Relaxed surfaces of Ba4Rh6O19 (I23)

Miller indices refer to the conventional cell with roughly a = 9.4 Å. A slab's termination, or an adsorbate's site, needn't be the most stable one. Unless it was free, the lattice is the bulk crystal's, which may come from another functional.

A (100) slab (8 Ba, 38 O and 12 Rh atoms), relaxed in RPBE:
58
Lattice="9.5445 0 0 0 9.5445 0 0 0 26.1817" pbc="T T F"
O 3.27 0.022 7.98
O 6.275 9.522 7.98
Rh 4.772 0 8.959
O 4.855 1.971 9.142
O 4.69 7.574 9.142
Ba 7.957 1.434 9.412
O 4.772 4.772 9.376
Ba 1.587 8.11 9.412
O 6.043 0.038 10.638
O 2.733 3.278 10.567
Rh 4.721 3.251 10.57
O 9.519 3.522 10.637
O 0.026 6.022 10.637
Rh 4.824 6.293 10.57
O 6.811 6.266 10.567
O 3.501 9.507 10.638
O 0 0 10.703
O 6.76 3.286 10.753
O 2.784 6.258 10.753
Rh 1.539 4.751 10.898
Rh 8.006 4.794 10.898
O 4.772 4.772 11.853
Rh 4.772 0 12.095
O 4.627 1.988 12.104
O 4.918 7.557 12.104
Ba 1.48 1.546 12.263
Ba 8.064 7.999 12.263
O 1.514 4.612 12.784
O 8.031 4.933 12.784
O 6.286 0.161 13.398
O 3.258 9.384 13.398
Ba 6.252 3.227 13.919
Ba 3.292 6.318 13.919
O 9.399 2.785 14.078
Rh 0 4.772 14.087
O 0.145 6.76 14.078
O 0 0 14.329
Rh 6.311 0.021 15.284
Rh 3.234 9.523 15.284
O 1.988 1.486 15.429
O 7.556 8.059 15.429
O 4.747 1.25 15.545
O 1.271 4.734 15.544
O 4.772 4.772 15.478
O 8.274 4.81 15.544
O 4.798 8.295 15.545
O 7.506 1.494 15.615
Rh 9.493 1.521 15.612
Rh 0.052 8.024 15.612
O 2.039 8.051 15.615
O 0 0 16.805
Ba 3.185 3.338 16.77
Ba 6.359 6.207 16.77
O 0.083 2.801 17.04
O 9.462 6.743 17.04
Rh 0 4.772 17.222
O 1.502 4.795 18.202
O 8.042 4.75 18.202

A (100) slab with OH added as an adsorbate (8 Ba, 1 H, 39 O and 12 Rh atoms), relaxed in RPBE with the first 29 atoms held:
60
Lattice="9.5445 0 0 0 9.5445 0 0 0 26.1817" pbc="T T F"
O 3.27 0.022 6.73
O 6.275 9.522 6.73
Rh 4.772 0 7.709
O 4.855 1.971 7.892
O 4.69 7.574 7.892
O 4.772 4.772 8.126
Ba 7.957 1.434 8.162
Ba 1.587 8.11 8.162
O 2.733 3.278 9.317
Rh 4.721 3.251 9.32
Rh 4.824 6.293 9.32
O 6.811 6.266 9.317
O 6.043 0.038 9.388
O 9.519 3.522 9.387
O 0.026 6.022 9.387
O 3.501 9.507 9.388
O 0 0 9.453
O 6.76 3.286 9.503
O 2.784 6.258 9.503
Rh 1.539 4.751 9.648
Rh 8.006 4.794 9.648
O 4.772 4.772 10.603
Rh 4.772 0 10.845
O 4.627 1.988 10.854
O 4.918 7.557 10.854
Ba 1.48 1.546 11.013
Ba 8.064 7.999 11.013
O 1.514 4.612 11.534
O 8.031 4.933 11.534
O 3.241 9.426 12.126
O 6.231 0.164 12.179
Ba 6.255 3.197 12.701
Ba 3.337 6.261 12.701
O 9.405 2.773 12.81
Rh 0.006 4.761 12.827
O 0.204 6.731 12.792
O 0.058 9.539 13.049
O 7.588 7.977 13.895
Rh 3.231 9.498 14
Rh 6.295 9.488 14.138
O 1.98 1.464 14.21
O 4.748 8.224 14.176
O 7.518 1.441 14.28
Rh 9.487 1.498 14.335
O 1.272 4.699 14.286
O 4.775 4.739 14.267
O 8.284 4.8 14.274
Rh 0.035 7.993 14.312
O 2.028 8.049 14.336
O 4.707 1.18 14.369
O 9.437 9.5 15.521
Ba 3.235 3.301 15.573
Ba 6.393 6.359 15.565
O 9.424 6.732 15.747
O 0.057 2.766 15.77
Rh 9.536 4.742 15.948
O 6.404 9.114 16.13
H 7.295 9.421 16.386
O 8.036 4.728 16.923
O 1.487 4.781 16.929

A (100) slab with OH added as an adsorbate (8 Ba, 1 H, 39 O and 12 Rh atoms), relaxed in RPBE with the first 29 atoms held:
60
Lattice="9.5445 0 0 0 9.5445 0 0 0 26.1817" pbc="T T F"
O 3.27 0.022 6.73
O 6.275 9.522 6.73
Rh 4.772 0 7.709
O 4.855 1.971 7.892
O 4.69 7.574 7.892
O 4.772 4.772 8.126
Ba 7.957 1.434 8.162
Ba 1.587 8.11 8.162
O 2.733 3.278 9.317
Rh 4.721 3.251 9.32
Rh 4.824 6.293 9.32
O 6.811 6.266 9.317
O 6.043 0.038 9.388
O 9.519 3.522 9.387
O 0.026 6.022 9.387
O 3.501 9.507 9.388
O 0 0 9.453
O 6.76 3.286 9.503
O 2.784 6.258 9.503
Rh 1.539 4.751 9.648
Rh 8.006 4.794 9.648
O 4.772 4.772 10.603
Rh 4.772 0 10.845
O 4.627 1.988 10.854
O 4.918 7.557 10.854
Ba 1.48 1.546 11.013
Ba 8.064 7.999 11.013
O 1.514 4.612 11.534
O 8.031 4.933 11.534
O 3.257 9.36 12.136
O 6.284 0.152 12.153
Ba 3.296 6.32 12.642
Ba 6.277 3.214 12.656
O 9.386 2.808 12.819
Rh 9.537 4.78 12.835
O 0.118 6.743 12.833
O 9.496 0.017 12.99
Rh 6.314 0.016 14.039
Rh 3.237 9.522 14.021
O 1.982 1.478 14.13
O 4.758 4.767 14.182
O 7.578 8.07 14.215
O 4.751 1.256 14.296
Rh 9.478 1.505 14.33
O 8.209 4.77 14.285
Rh 0.065 8.079 14.307
O 2.029 8.051 14.344
O 4.795 8.295 14.314
O 7.507 1.488 14.382
O 1.215 4.725 14.386
Ba 3.237 3.298 15.462
Ba 6.298 6.212 15.514
O 0.043 9.537 15.53
O 0.13 2.712 15.842
Rh 9.428 4.602 15.925
O 9.52 6.741 15.921
H 0.754 6.914 16.49
O 7.968 4.759 16.96
O 1.413 4.508 17.148
O 2.123 5.604 17.406

A (100) slab with O2H added as an adsorbate (8 Ba, 1 H, 40 O and 12 Rh atoms), relaxed in RPBE with the first 29 atoms held:
61
Lattice="9.5445 0 0 0 9.5445 0 0 0 26.1817" pbc="T T F"
O 3.27 0.022 6.73
O 6.275 9.522 6.73
Rh 4.772 0 7.709
O 4.855 1.971 7.892
O 4.69 7.574 7.892
O 4.772 4.772 8.126
Ba 7.957 1.434 8.162
Ba 1.587 8.11 8.162
O 2.733 3.278 9.317
Rh 4.721 3.251 9.32
Rh 4.824 6.293 9.32
O 6.811 6.266 9.317
O 6.043 0.038 9.388
O 9.519 3.522 9.387
O 0.026 6.022 9.387
O 3.501 9.507 9.388
O 0 0 9.453
O 6.76 3.286 9.503
O 2.784 6.258 9.503
Rh 1.539 4.751 9.648
Rh 8.006 4.794 9.648
O 4.772 4.772 10.603
Rh 4.772 0 10.845
O 4.627 1.988 10.854
O 4.918 7.557 10.854
Ba 1.48 1.546 11.013
Ba 8.064 7.999 11.013
O 1.514 4.612 11.534
O 8.031 4.933 11.534
O 3.23 9.401 12.097
O 6.224 0.131 12.206
Ba 6.265 3.19 12.689
Ba 3.356 6.252 12.713
O 9.364 2.776 12.791
Rh 0.009 4.761 12.825
O 0.178 6.738 12.793
O 0.011 9.537 13.038
O 7.563 7.969 13.949
Rh 3.176 9.523 13.964
O 1.953 1.511 14.109
O 4.698 8.21 14.236
Rh 6.262 9.492 14.163
O 7.496 1.448 14.292
Rh 9.459 1.505 14.32
O 1.284 4.697 14.27
O 4.799 4.723 14.28
O 8.295 4.792 14.283
Rh 0.006 8.001 14.313
O 2.006 8.057 14.305
O 4.667 1.189 14.373
O 9.483 9.517 15.497
Ba 3.239 3.277 15.573
Ba 6.441 6.28 15.581
O 9.441 6.728 15.744
O 0.084 2.768 15.754
Rh 0.016 4.742 15.946
H 4.575 8.579 15.95
O 6.374 9.156 16.152
O 5.105 8.832 16.766
O 8.076 4.709 16.94
O 1.519 4.785 16.912

A (100) slab with O2H added as an adsorbate (8 Ba, 1 H, 40 O and 12 Rh atoms), relaxed in RPBE with the first 29 atoms held:
61
Lattice="9.5445 0 0 0 9.5445 0 0 0 26.1817" pbc="T T F"
O 3.27 0.022 6.73
O 6.275 9.522 6.73
Rh 4.772 0 7.709
O 4.855 1.971 7.892
O 4.69 7.574 7.892
O 4.772 4.772 8.126
Ba 7.957 1.434 8.162
Ba 1.587 8.11 8.162
O 2.733 3.278 9.317
Rh 4.721 3.251 9.32
Rh 4.824 6.293 9.32
O 6.811 6.266 9.317
O 6.043 0.038 9.388
O 9.519 3.522 9.387
O 0.026 6.022 9.387
O 3.501 9.507 9.388
O 0 0 9.453
O 6.76 3.286 9.503
O 2.784 6.258 9.503
Rh 1.539 4.751 9.648
Rh 8.006 4.794 9.648
O 4.772 4.772 10.603
Rh 4.772 0 10.845
O 4.627 1.988 10.854
O 4.918 7.557 10.854
Ba 1.48 1.546 11.013
Ba 8.064 7.999 11.013
O 1.514 4.612 11.534
O 8.031 4.933 11.534
O 6.286 0.143 12.134
O 3.258 9.362 12.149
Ba 6.247 3.241 12.67
Ba 3.301 6.326 12.673
O 9.399 2.814 12.809
Rh 9.54 4.775 12.848
O 0.151 6.729 12.843
O 0.003 0.018 12.964
Rh 6.309 0.018 14.017
Rh 3.238 9.526 14.036
O 7.582 8.069 14.147
O 1.978 1.474 14.169
O 4.773 4.79 14.23
O 4.754 1.26 14.287
O 7.509 1.482 14.335
Rh 9.491 1.499 14.306
O 1.231 4.677 14.348
O 8.277 4.788 14.325
Rh 0.061 8.094 14.308
O 4.8 8.299 14.317
O 2.017 8.073 14.372
O 9.513 0 15.548
Ba 3.236 3.325 15.506
Ba 6.38 6.246 15.568
O 0.035 2.641 15.863
O 9.395 6.734 15.942
Rh 9.496 4.527 15.991
O 7.966 4.577 16.91
O 1.456 4.656 16.952
H 8.555 8.939 17.003
O 9.524 7.345 17.226
O 8.293 8.111 17.492

A (100) slab with O2H added as an adsorbate (8 Ba, 1 H, 40 O and 12 Rh atoms), relaxed in RPBE with the first 29 atoms held:
61
Lattice="9.5445 0 0 0 9.5445 0 0 0 26.1817" pbc="T T F"
O 3.27 0.022 6.73
O 6.275 9.522 6.73
Rh 4.772 0 7.709
O 4.855 1.971 7.892
O 4.69 7.574 7.892
O 4.772 4.772 8.126
Ba 7.957 1.434 8.162
Ba 1.587 8.11 8.162
O 2.733 3.278 9.317
Rh 4.721 3.251 9.32
Rh 4.824 6.293 9.32
O 6.811 6.266 9.317
O 6.043 0.038 9.388
O 9.519 3.522 9.387
O 0.026 6.022 9.387
O 3.501 9.507 9.388
O 0 0 9.453
O 6.76 3.286 9.503
O 2.784 6.258 9.503
Rh 1.539 4.751 9.648
Rh 8.006 4.794 9.648
O 4.772 4.772 10.603
Rh 4.772 0 10.845
O 4.627 1.988 10.854
O 4.918 7.557 10.854
Ba 1.48 1.546 11.013
Ba 8.064 7.999 11.013
O 1.514 4.612 11.534
O 8.031 4.933 11.534
O 3.26 9.381 12.144
O 6.286 0.153 12.164
Ba 3.283 6.307 12.643
Ba 6.25 3.232 12.687
O 9.384 2.798 12.808
Rh 9.537 4.783 12.826
O 0.128 6.763 12.806
O 9.529 9.534 13.065
Rh 3.246 9.538 14.026
Rh 6.322 0.021 14.051
O 1.99 1.493 14.151
O 4.753 4.757 14.176
O 4.756 1.259 14.298
Rh 9.5 1.519 14.346
O 1.271 4.737 14.303
O 8.176 4.831 14.266
O 7.558 8.067 14.273
O 4.794 8.306 14.305
O 7.519 1.494 14.388
Rh 0.064 8.035 14.355
O 2.055 8.051 14.375
Ba 3.15 3.387 15.525
O 0.058 0.015 15.559
Ba 6.193 6.208 15.605
O 0.106 2.883 15.747
O 0.047 6.685 15.747
Rh 9.362 4.78 15.874
H 2.63 6.788 16.176
O 3.161 6.18 16.738
O 7.965 4.811 17.037
O 1.35 4.661 17.383
O 1.925 5.788 17.776
